Relaxed crystal structures

Cs2CoS2 (Ibam), relaxed in r2SCAN:
{"group": "Ibam", "cell": {"a": 7.274, "b": 13.859, "c": 6.293}, "sites": [["Cs", "8j", 0.1657, 0.3505, 0], ["Co", "4a", 0, 0, 0.25], ["S", "8j", 0.1641, 0.0901, 0]]}

Na2MnS2 (Ibam), relaxed in r2SCAN:
{"group": "Ibam", "cell": {"a": 6.539, "b": 11.217, "c": 5.768}, "sites": [["Na", "8j", 0.1463, 0.3556, 0], ["Mn", "4a", 0, 0, 0.25], ["S", "8j", 0.2187, 0.1115, 0]]}

Li2MnS2 (Ibam), relaxed in r2SCAN:
{"group": "Ibam", "cell": {"a": 6.289, "b": 9.565, "c": 5.792}, "sites": [["Li", "8j", 0.1263, 0.3627, 0], ["Mn", "4a", 0, 0, 0.25], ["S", "8j", 0.2399, 0.1188, 0]]}
